Relaxed crystal structures

Sc3Ni3Ga3H2 (P-62m), relaxed in r2SCAN:
{"group": "P-62m", "cell": {"a": 6.974, "c": 3.373}, "sites": [["Sc", "3f", 0.4025, 0, 0], ["Ni", "1a", 0, 0, 0], ["Ni", "2d", "1/3", "2/3", 0.5], ["Ga", "3g", 0.7399, 0, 0.5], ["H", "2c", "1/3", "2/3", 0]]}

Ta3NiH (P42/mmc), relaxed in r2SCAN:
{"group": "P4_2/mmc", "cell": {"a": 5.134, "c": 5.188}, "sites": [["Ta", "2e", 0, 0, 0.25], ["Ta", "4k", 0.2433, 0.5, 0.5], ["Ni", "2c", 0, 0.5, 0], ["H", "2f", 0.5, 0.5, 0.25]]}

Ti3NiH (P42/mmc), relaxed in r2SCAN:
{"group": "P4_2/mmc", "cell": {"a": 5.012, "c": 5.008}, "sites": [["Ti", "2e", 0, 0, 0.25], ["Ti", "4k", 0.239, 0.5, 0.5], ["Ni", "2c", 0, 0.5, 0], ["H", "2f", 0.5, 0.5, 0.25]]}

Ti6NiSbH (Pmm2), relaxed in r2SCAN:
{"group": "Pmm2", "cell": {"a": 5.099, "b": 5.129, "c": 5.072}, "sites": [["Ni", "1a", 0, 0, 0], ["Sb", "1d", 0.5, 0.5, 0.4976], ["Ti", "2e", 0.2346, 0, 0.5158], ["Ti", "2h", 0.5, 0.2443, 0.9927], ["Ti", "1b", 0, 0.5, 0.2338], ["Ti", "1b", 0, 0.5, 0.7584], ["H", "1c", 0.5, 0, 0.2631]]}

Ta4Ni3H (Amm2), relaxed in r2SCAN:
{"group": "Amm2", "cell": {"a": 4.985, "b": 8.502, "c": 4.949}, "sites": [["Ta", "4c", 0.2507, 0, 0.9699], ["Ta", "4e", 0.5, 0.3278, -0.005], ["Ni", "2a", 0, 0, 0.4855], ["Ni", "4d", 0, 0.2482, 0.2328], ["H", "2b", 0.5, 0, 0.266]]}

Ta4NiBeH (I222), relaxed in r2SCAN:
{"group": "I222", "cell": {"a": 6.092, "b": 6.148, "c": 4.995}, "sites": [["Ta", "8k", 0.1645, 0.6632, 0.2637], ["Ni", "2a", 0, 0, 0], ["Be", "2c", 0, 0, 0.5], ["H", "2d", 0, 0.5, 0]]}

Ta4NiBeH2 (I422), relaxed in r2SCAN:
{"group": "I422", "cell": {"a": 6.133, "c": 5.088}, "sites": [["Ta", "8j", 0.1681, 0.6681, 0.25], ["Ni", "2a", 0, 0, 0], ["Be", "2b", 0, 0, 0.5], ["H", "4c", 0, 0.5, 0]]}

YNi5H (P3m1), relaxed in r2SCAN:
{"group": "P3m1", "cell": {"a": 4.936, "c": 3.977}, "sites": [["Y", "1a", 0, 0, 0], ["Ni", "1b", "1/3", "2/3", 0.9778], ["Ni", "1c", "2/3", "1/3", -0.0007], ["Ni", "3d", 0.5078, 0.4922, 0.5044], ["H", "1b", "1/3", "2/3", 0.3709]]}

ThNi5H (P3m1), relaxed in r2SCAN:
{"group": "P3m1", "cell": {"a": 4.968, "c": 4.035}, "sites": [["Th", "1a", 0, 0, 0], ["Ni", "1b", "1/3", "2/3", 0.9815], ["Ni", "1c", "2/3", "1/3", 0.0053], ["Ni", "3d", 0.5071, 0.4929, 0.5083], ["H", "1b", "1/3", "2/3", 0.3729]]}

ScNi4SnH (F-43m), relaxed in r2SCAN:
{"group": "F-43m", "cell": {"a": 6.966}, "sites": [["Sc", "4a", 0, 0, 0], ["Sn", "4c", 0.25, 0.25, 0.25], ["Ni", "16e", 0.6201, 0.6201, 0.6201], ["H", "4d", 0.75, 0.75, 0.75]]}

PaNi5H (F-43m), relaxed in r2SCAN:
{"group": "F-43m", "cell": {"a": 6.884}, "sites": [["Pa", "4a", 0, 0, 0], ["Ni", "4c", 0.25, 0.25, 0.25], ["Ni", "16e", 0.6193, 0.6193, 0.6193], ["H", "4d", 0.75, 0.75, 0.75]]}

PaNi5 (F-43m), relaxed in r2SCAN:
{"group": "F-43m", "cell": {"a": 6.77}, "sites": [["Pa", "4a", 0, 0, 0], ["Ni", "4c", 0.25, 0.25, 0.25], ["Ni", "16e", 0.6236, 0.6236, 0.6236]]}

PaNi4InH (F-43m), relaxed in r2SCAN:
{"group": "F-43m", "cell": {"a": 7.119}, "sites": [["Pa", "4a", 0, 0, 0], ["In", "4c", 0.25, 0.25, 0.25], ["Ni", "16e", 0.6197, 0.6197, 0.6197], ["H", "4d", 0.75, 0.75, 0.75]]}

Ta2NiH (C2/m), relaxed in r2SCAN:
{"group": "C2/m", "cell": {"a": 4.918, "b": 8.756, "c": 5.111, "beta": 118.61}, "sites": [["Ta", "4g", 0, 0.1672, 0], ["Ta", "4i", 0.3394, 0, 0.6861], ["Ni", "4h", 0, 0.2451, 0.5], ["H", "4i", 0.2382, 0, 0.2633]]}

Ta2NiH (Cc), relaxed in r2SCAN:
{"group": "Cc", "cell": {"a": 7.966, "b": 6.279, "c": 4.915, "beta": 128.08}, "sites": [["Ta", "4a", 0.164, 0.6511, 0.164], ["Ta", "4a", 0.8403, 0.327, 0.8409], ["Ni", "4a", 0.0052, 0.0051, 0.2603], ["H", "4a", 0.3669, 0.8746, 0.4718]]}
